Relaxed point defects in SrBa2Ge2Si2Se (Ima2)

Each is one defect in a periodic cell, named by the atoms that it adds and removes. Nearby atoms may have rearranged, and its site needn't be the most stable one. Unless it was free, the lattice is the bulk crystal's, which may come from another functional.

One Se vacancy (Ba16Ge16Se7Si16Sr8), relaxed in r2SCAN+rVV10:
63
Lattice="0 -8.6839 8.6817 12.4126 0 0 -24.8251 0 17.3634" pbc="T T T"
Sr 6.248 -0.003 0.031
Sr 12.37 -0.003 0.031
Ba 9.309 -1.54 2.796
Si 0.827 -0.823 3.411
Si 5.379 -0.823 3.411
Sr 0 -4.351 4.371
Sr 6.206 -4.351 4.371
Ge -5.402 -0.95 5.246
Ge -0.804 -0.95 5.246
Ba 3.103 -1.561 5.884
Ba 3.103 -5.922 7.132
Ba -3.103 -2.8 7.124
Si -0.83 -5.199 7.788
Si 7.036 -5.199 7.788
Si 0.829 -3.499 7.786
Si 5.378 -3.499 7.786
Sr -12.403 0.001 8.71
Sr -6.216 0.001 8.71
Se -3.103 -0.006 8.67
Ge 0.84 -5.334 9.567
Ge 5.366 -5.334 9.567
Ge -5.399 -3.409 9.606
Ge -0.808 -3.409 9.606
Ba -3.103 -5.898 10.233
Ba -9.309 -2.789 10.232
Ba 3.103 -7.143 11.426
Ba -3.103 -1.541 11.467
Si -5.375 -7.81 12.144
Si -0.831 -7.81 12.144
Si -11.584 -0.874 12.161
Si -7.035 -0.874 12.161
Sr -12.412 -4.342 13.047
Se -9.309 -4.347 13.017
Sr -6.207 -4.342 13.047
Se -3.103 -4.331 13.011
Ge -7.05 -7.724 13.924
Ge 0.844 -7.724 13.924
Ge -17.771 -0.953 13.94
Ge -13.26 -0.953 13.94
Ba -3.103 -7.115 14.571
Ba -9.309 -1.561 14.619
Ba -9.309 -5.872 15.816
Ba -15.516 -2.809 15.808
Si -13.201 -5.187 16.474
Si -5.418 -5.187 16.474
Si -11.584 -3.434 16.519
Si -7.035 -3.434 16.519
Se -9.309 -8.674 17.356
Se -15.516 -0.009 17.354
Ge -11.568 -5.265 18.299
Ge -7.051 -5.265 18.299
Ge -17.77 -3.402 18.295
Ge -13.261 -3.402 18.295
Ba -15.516 -5.906 18.916
Ba -21.722 -2.731 18.915
Ba -9.309 -7.147 20.165
Si -17.827 -7.817 20.836
Si -13.205 -7.817 20.836
Se -21.722 -4.348 21.694
Se -15.516 -4.333 21.693
Ge -19.461 -7.776 22.674
Ge -11.57 -7.776 22.674
Ba -15.516 -7.117 23.25
